Relaxed surfaces of La2Bi2O7 (Fd-3m)

Miller indices refer to the conventional cell with roughly a = 11.2 Å. A slab's termination, or an adsorbate's site, needn't be the most stable one. Unless it was free, the lattice is the bulk crystal's, which may come from another functional.

A (111) slab with CO added as an adsorbate (Bi8CLa8O29), relaxed in RPBE with the first 32 atoms held:
46
Lattice="8.0281 0 0 -4.0141 6.9526 0 0 0 27.1111" pbc="T T F"
O 0.289 2.485 6.804
O 3.725 2.485 6.804
O 2.007 5.46 6.804
Bi 2.007 1.15 7.209
Bi -0.008 4.639 7.209
Bi 4.022 4.639 7.209
La 6.021 1.159 7.384
O -2.007 3.641 8.115
O -3.872 6.87 8.115
O -0.142 6.87 8.115
O 2.007 1.572 9.418
O 0.358 4.428 9.418
O 3.656 4.428 9.418
O 6.021 1.159 9.63
La 0 0 10.45
La 4.014 0 10.45
La -2.007 3.476 10.45
Bi 2.007 3.476 10.45
O -2.007 5.794 11.269
O 0.266 2.471 11.486
O 3.748 2.471 11.486
O 2.007 5.487 11.486
O 4.28 0.153 13.125
O 7.762 0.153 13.125
O 6.021 3.169 13.125
Bi 0 2.318 13.727
Bi 4.014 2.318 13.727
La -2.007 5.794 13.727
Bi 2.007 5.794 13.727
O 2.007 1.466 14.33
O 0.266 4.482 14.33
O 3.748 4.482 14.33
O 4.407 2.086 15.845
O -0.394 2.093 15.858
O 2.009 6.247 15.858
O -2.005 5.792 16.083
La 2.021 1.161 16.922
La 4.007 4.64 16.923
La -0.001 4.622 16.969
Bi 6.021 1.158 17.135
O 2.014 3.472 17.384
O 7.811 0.117 17.871
O 4.215 0.153 17.865
O 5.999 3.227 17.866
C -0.002 4.655 20.118
O -0.076 4.709 21.253

A (111) slab with CO added as an adsorbate (Bi8CLa8O29), relaxed in RPBE with the first 30 atoms held:
46
Lattice="8.0281 0 0 -4.0141 6.9526 0 0 0 27.1111" pbc="T T F"
O 4.221 0.12 6.754
O 7.821 0.12 6.754
O 6.021 3.237 6.754
O 2.007 3.476 7.223
Bi 6.021 1.159 7.472
La 2.007 1.162 7.678
La 0.003 4.633 7.678
La 4.011 4.633 7.678
O -2.007 5.794 8.533
O -0.393 2.09 8.76
O 4.407 2.09 8.76
O 2.007 6.248 8.76
O 2.007 1.466 10.282
O 0.266 4.482 10.282
O 3.748 4.482 10.282
Bi 0 2.318 10.884
Bi 4.014 2.318 10.884
La -2.007 5.794 10.884
Bi 2.007 5.794 10.884
O 4.28 0.153 11.486
O 7.762 0.153 11.486
O 6.021 3.169 11.486
O 0.266 2.471 13.125
O 3.748 2.471 13.125
O 2.007 5.487 13.125
O -2.007 5.794 13.342
La 0 0 14.161
La 4.014 0 14.161
La -2.007 3.476 14.161
Bi 2.007 3.476 14.161
O 6.021 1.159 14.771
O 2.007 1.58 15.195
O 0.365 4.424 15.195
O 3.649 4.424 15.195
O -2.007 3.537 16.487
O -3.963 6.921 16.486
O -0.051 6.921 16.486
La 6.021 1.159 17.157
Bi 2.007 1.165 17.407
Bi 0.006 4.632 17.407
Bi 4.008 4.632 17.407
O 0.343 2.515 17.842
O 3.671 2.515 17.842
O 2.007 5.394 17.846
C 6.021 1.223 20.503
O 6.021 1.27 21.64

A (111) slab with CO added as an adsorbate (Bi8CLa8O29), relaxed in RPBE with the first 32 atoms held:
46
Lattice="8.0281 0 0 -4.0141 6.9526 0 0 0 27.1111" pbc="T T F"
O 0.289 2.485 6.804
O 3.725 2.485 6.804
O 2.007 5.46 6.804
Bi 2.007 1.15 7.209
Bi -0.008 4.639 7.209
Bi 4.022 4.639 7.209
La 6.021 1.159 7.384
O -2.007 3.641 8.115
O -3.872 6.87 8.115
O -0.142 6.87 8.115
O 2.007 1.572 9.418
O 0.358 4.428 9.418
O 3.656 4.428 9.418
O 6.021 1.159 9.63
La 0 0 10.45
La 4.014 0 10.45
La -2.007 3.476 10.45
Bi 2.007 3.476 10.45
O -2.007 5.794 11.269
O 0.266 2.471 11.486
O 3.748 2.471 11.486
O 2.007 5.487 11.486
O 4.28 0.153 13.125
O 7.762 0.153 13.125
O 6.021 3.169 13.125
Bi 0 2.318 13.727
Bi 4.014 2.318 13.727
La -2.007 5.794 13.727
Bi 2.007 5.794 13.727
O 2.007 1.466 14.33
O 0.266 4.482 14.33
O 3.748 4.482 14.33
O -0.391 2.092 15.853
O 4.405 2.092 15.853
O 2.007 6.245 15.853
O -2.007 5.794 16.081
La 2.007 1.161 16.933
La 0.002 4.634 16.933
La 4.012 4.634 16.933
Bi 6.021 1.159 17.136
O 2.007 3.476 17.397
O 4.232 0.126 17.862
O 7.811 0.126 17.862
O 6.021 3.225 17.862
C -2.007 5.794 20.689
O -2.007 5.794 21.828

A (111) slab with CO added as an adsorbate (Bi8CLa8O29), relaxed in RPBE with the first 30 atoms held:
46
Lattice="8.0281 0 0 -4.0141 6.9526 0 0 0 27.1111" pbc="T T F"
O 4.221 0.12 6.754
O 7.821 0.12 6.754
O 6.021 3.237 6.754
O 2.007 3.476 7.223
Bi 6.021 1.159 7.472
La 2.007 1.162 7.678
La 0.003 4.633 7.678
La 4.011 4.633 7.678
O -2.007 5.794 8.533
O -0.393 2.09 8.76
O 4.407 2.09 8.76
O 2.007 6.248 8.76
O 2.007 1.466 10.282
O 0.266 4.482 10.282
O 3.748 4.482 10.282
Bi 0 2.318 10.884
Bi 4.014 2.318 10.884
La -2.007 5.794 10.884
Bi 2.007 5.794 10.884
O 4.28 0.153 11.486
O 7.762 0.153 11.486
O 6.021 3.169 11.486
O 0.266 2.471 13.125
O 3.748 2.471 13.125
O 2.007 5.487 13.125
O -2.007 5.794 13.342
La 0 0 14.161
La 4.014 0 14.161
La -2.007 3.476 14.161
Bi 2.007 3.476 14.161
O 6.02 1.216 15.014
O 2.005 1.165 15.118
O 4.142 4.55 15.285
O -0.126 4.555 15.282
O 0.098 0.039 16.807
O 3.909 0.041 16.813
O 2.009 3.375 16.992
Bi 2.005 1.126 17.253
La 6.019 0.944 17.454
Bi 0.216 4.741 17.477
Bi 3.797 4.742 17.476
O 2.007 5.767 18.272
O -0.877 2.699 18.846
O 4.903 2.702 18.856
C 6.029 3.376 19.042
O -1.995 4.635 19.24
